Relaxed structures: P63/mmc Mg(10-11) on Pnna GeAsSe(001)

8 cells of Mg(10-11) on 3 of GeAsSe(001), with [4-51-3] along [010]; the film is strained by +4.4% and +0.5% in the plane and −1.8% along its normal. The learned potential PET-MAD placed the film on the substrate, for up to three pairs of terminations. DFT then relaxed up to 6 Å on each side of the interface, with the rest of the substrate held and the rest of the film rigid, and the same atoms of each slab alone.

The interface (As48Ge48Mg80Se48), relaxed in r2SCAN+rVV10:
224
Lattice="0 10.1889 0 -15.2734 0 0 0 0 46.08" pbc="T T F"
Se -10.534 1.583 6.505
Se -5.443 1.583 6.505
Se -0.352 1.583 6.505
Se -12.373 8.609 6.503
Se -7.282 8.609 6.503
Se -2.191 8.609 6.503
As -13.125 4.232 6.781
As -8.034 4.232 6.781
As -2.943 4.232 6.781
As -14.871 5.965 6.779
As -9.78 5.965 6.779
As -4.689 5.965 6.779
Ge -11.45 0 7.987
Ge -6.359 0 7.987
Ge -1.268 0 7.987
Ge -14.243 2.556 8.179
Ge -9.152 2.556 8.179
Ge -4.061 2.556 8.179
Ge -13.752 7.64 8.181
Ge -8.661 7.64 8.181
Ge -3.57 7.64 8.181
Ge -11.453 5.096 8.383
Ge -6.362 5.096 8.383
Ge -1.27 5.096 8.383
As -13.128 0.879 9.579
As -8.037 0.879 9.579
As -2.946 0.879 9.579
As -14.868 9.315 9.585
As -9.777 9.315 9.585
As -4.686 9.315 9.585
Se -10.555 3.491 9.859
Se -5.464 3.491 9.859
Se -0.373 3.491 9.859
Se -12.348 6.698 9.858
Se -7.257 6.698 9.858
Se -2.166 6.698 9.858
Se -13.093 3.502 12.482
Se -8.002 3.502 12.482
Se -2.91 3.502 12.482
Se -14.909 6.687 12.482
Se -9.818 6.687 12.482
Se -4.726 6.687 12.482
As -10.582 0.873 12.717
As -5.491 0.873 12.717
As -0.4 0.873 12.717
As -12.328 9.316 12.717
As -7.237 9.316 12.717
As -2.146 9.316 12.717
Ge -14.001 5.094 13.968
Ge -8.91 5.094 13.968
Ge -3.818 5.094 13.968
Ge -11.678 2.547 14.143
Ge -6.587 2.547 14.143
Ge -1.496 2.547 14.143
Ge -11.232 7.642 14.143
Ge -6.141 7.642 14.143
Ge -1.05 7.642 14.143
Ge -14.001 0 14.319
Ge -8.91 0 14.319
Ge -3.818 0 14.319
As -10.582 4.222 15.569
As -5.491 4.222 15.569
As -0.4 4.222 15.569
As -12.328 5.967 15.569
As -7.237 5.967 15.569
As -2.146 5.967 15.569
Se -13.093 1.592 15.804
Se -8.002 1.592 15.804
Se -2.91 1.592 15.804
Se -14.909 8.597 15.804
Se -9.818 8.597 15.804
Se -4.726 8.597 15.804
Se -10.547 1.592 18.403
Se -5.456 1.592 18.403
Se -0.365 1.592 18.403
Se -12.363 8.597 18.403
Se -7.272 8.597 18.403
Se -2.181 8.597 18.403
As -13.128 4.222 18.638
As -8.037 4.222 18.638
As -2.945 4.222 18.638
As -14.874 5.967 18.638
As -9.783 5.967 18.638
As -4.691 5.967 18.638
Ge -11.455 0 19.889
Ge -6.364 0 19.889
Ge -1.273 0 19.889
Ge -14.224 2.547 20.065
Ge -9.133 2.547 20.065
Ge -4.041 2.547 20.065
Ge -13.778 7.642 20.065
Ge -8.687 7.642 20.065
Ge -3.595 7.642 20.065
Ge -11.455 5.094 20.24
Ge -6.364 5.094 20.24
Ge -1.273 5.094 20.24
As -13.128 0.873 21.491
As -8.037 0.873 21.491
As -2.945 0.873 21.491
As -14.874 9.316 21.491
As -9.783 9.316 21.491
As -4.691 9.316 21.491
Se -10.547 3.502 21.726
Se -5.456 3.502 21.726
Se -0.365 3.502 21.726
Se -12.363 6.687 21.726
Se -7.272 6.687 21.726
Se -2.181 6.687 21.726
As -5.443 0.812 24.233
As -2.099 9.454 24.241
As -0.309 0.948 24.349
Se -2.74 3.69 24.333
Se -14.849 6.788 24.277
As -7.257 9.326 24.332
Se -13.074 3.661 24.439
Se -8.018 3.782 24.395
As -10.53 0.892 24.564
Se -5.122 6.471 24.743
As -11.998 9.075 24.877
Se -9.135 7.023 25.541
Ge -1.528 7.435 25.61
Ge -6.962 2.048 25.652
Ge -3.592 0.378 25.87
Ge -14.11 5.243 25.898
Ge -14.027 10.042 25.898
Ge -1.724 2.222 25.984
Ge -11.657 2.566 25.966
Ge -4.065 4.739 25.974
Ge -8.665 0.291 26.119
Ge -6.648 7.779 26.107
Ge -8.662 4.847 26.406
Ge -10.915 8.212 26.99
As -5.395 3.106 27.297
As -0.507 4.056 27.38
Se -15.176 8.49 27.421
Se -13.22 1.466 27.585
As -12.348 6.096 27.553
As -10.762 4.204 27.657
As -2.492 5.441 27.823
Se -3.723 8.985 28.012
As -6.835 4.875 28.141
Mg -6.122 7.945 28.738
Mg -9.373 9.992 28.696
Mg -1.417 9.345 29.368
Se -6.884 0.299 29.47
Mg -3.457 3.58 29.463
Se -8.622 7.538 29.541
Mg -14.612 2.651 29.613
Mg -12.309 0.224 29.753
Mg -4.324 0.543 29.843
Se -1.745 1.65 29.765
Mg -14.051 7.888 29.767
Mg -10.56 2.616 29.874
Mg -8.917 5.053 29.944
Mg -0.726 5.575 29.892
Mg -7.189 2.731 30.103
Mg -12.814 5.059 30.154
Mg -3.407 7.251 30.177
Mg -11.122 7.612 30.162
Mg -5.607 5.28 30.606
Mg -6.633 0.046 32.122
Mg -12.6 2.49 32.097
Mg -1 7.712 32.1
Mg -14.37 10.152 32.063
Mg -4.813 2.644 32.204
Mg -2.836 5.101 32.25
Mg -8.559 7.555 32.188
Mg -10.657 5.004 32.283
Mg -1.611 2.067 32.43
Mg -14.951 4.596 32.548
Mg -9.271 2.07 32.575
Mg -13.069 7.154 32.574
Mg -5.427 7.3 32.643
Mg -11.146 9.736 32.56
Mg -3.499 9.699 32.587
Mg -7.464 4.56 32.707
Mg -14.473 2.142 34.553
Mg -6.836 2.142 34.553
Mg -12.564 4.689 34.553
Mg -4.927 4.689 34.553
Mg -10.654 7.236 34.553
Mg -3.018 7.236 34.553
Mg -8.745 9.783 34.553
Mg -1.108 9.783 34.553
Mg -11.306 1.648 34.966
Mg -3.669 1.648 34.966
Mg -9.396 4.195 34.966
Mg -1.76 4.195 34.966
Mg -15.124 6.743 34.966
Mg -7.487 6.743 34.966
Mg -13.215 9.29 34.966
Mg -5.578 9.29 34.966
Mg -8.867 1.714 36.906
Mg -1.231 1.714 36.906
Mg -14.595 4.261 36.906
Mg -6.958 4.261 36.906
Mg -12.686 6.809 36.906
Mg -5.049 6.809 36.906
Mg -10.777 9.356 36.906
Mg -3.14 9.356 36.906
Mg -13.332 1.221 37.351
Mg -5.696 1.221 37.351
Mg -11.423 3.768 37.351
Mg -3.787 3.768 37.351
Mg -9.514 6.315 37.351
Mg -1.877 6.315 37.351
Mg -15.242 8.862 37.351
Mg -7.605 8.862 37.351
Mg -10.893 1.258 39.317
Mg -3.256 1.258 39.317
Mg -8.984 3.805 39.317
Mg -1.347 3.805 39.317
Mg -14.712 6.353 39.317
Mg -7.075 6.353 39.317
Mg -12.802 8.9 39.317
Mg -5.166 8.9 39.317
Mg -7.735 0.837 39.676
Mg -0.099 0.837 39.676
Mg -13.463 3.384 39.676
Mg -5.826 3.384 39.676
Mg -11.554 5.931 39.676
Mg -3.917 5.931 39.676
Mg -9.645 8.478 39.676
Mg -2.008 8.478 39.676

The strained slab of P63/mmc Mg(10-11) alone (Mg80), relaxed in r2SCAN+rVV10:
80
Lattice="0 10.1889 0 -15.2734 0 0 0 0 23.04" pbc="T T F"
Mg -12.351 0.385 6.523
Mg -4.714 0.385 6.523
Mg -10.441 2.932 6.523
Mg -2.805 2.932 6.523
Mg -8.532 5.48 6.523
Mg -0.896 5.48 6.523
Mg -14.26 8.027 6.523
Mg -6.623 8.027 6.523
Mg -14.928 2.511 6.888
Mg -7.291 2.511 6.888
Mg -13.018 5.058 6.888
Mg -5.382 5.058 6.888
Mg -11.109 7.606 6.888
Mg -3.473 7.606 6.888
Mg -9.2 10.153 6.888
Mg -1.563 10.153 6.888
Mg -14.391 0.007 8.879
Mg -6.754 0.007 8.879
Mg -12.482 2.554 8.879
Mg -4.845 2.554 8.879
Mg -10.572 5.102 8.879
Mg -2.936 5.102 8.879
Mg -8.663 7.649 8.879
Mg -1.026 7.649 8.879
Mg -9.311 2.066 9.326
Mg -1.674 2.066 9.326
Mg -15.038 4.613 9.326
Mg -7.402 4.613 9.326
Mg -13.129 7.16 9.326
Mg -5.492 7.16 9.326
Mg -11.22 9.707 9.326
Mg -3.583 9.707 9.326
Mg -14.504 2.135 11.314
Mg -6.867 2.135 11.314
Mg -12.595 4.682 11.314
Mg -4.958 4.682 11.314
Mg -10.685 7.229 11.314
Mg -3.049 7.229 11.314
Mg -8.776 9.777 11.314
Mg -1.139 9.777 11.314
Mg -11.337 1.641 11.726
Mg -3.7 1.641 11.726
Mg -9.428 4.189 11.726
Mg -1.791 4.189 11.726
Mg -15.155 6.736 11.726
Mg -7.518 6.736 11.726
Mg -13.246 9.283 11.726
Mg -5.609 9.283 11.726
Mg -8.898 1.707 13.666
Mg -1.262 1.707 13.666
Mg -14.626 4.255 13.666
Mg -6.989 4.255 13.666
Mg -12.717 6.802 13.666
Mg -5.08 6.802 13.666
Mg -10.808 9.349 13.666
Mg -3.171 9.349 13.666
Mg -13.363 1.214 14.111
Mg -5.727 1.214 14.111
Mg -11.454 3.761 14.111
Mg -3.817 3.761 14.111
Mg -9.545 6.308 14.111
Mg -1.908 6.308 14.111
Mg -7.636 8.856 14.111
Mg 0.001 8.856 14.111
Mg -10.924 1.251 16.077
Mg -3.288 1.251 16.077
Mg -9.015 3.799 16.077
Mg -1.378 3.799 16.077
Mg -14.743 6.346 16.077
Mg -7.106 6.346 16.077
Mg -12.833 8.893 16.077
Mg -5.197 8.893 16.077
Mg -7.766 0.83 16.436
Mg -0.13 0.83 16.436
Mg -13.494 3.377 16.436
Mg -5.857 3.377 16.436
Mg -11.585 5.924 16.436
Mg -3.948 5.924 16.436
Mg -9.675 8.471 16.436
Mg -2.039 8.471 16.436
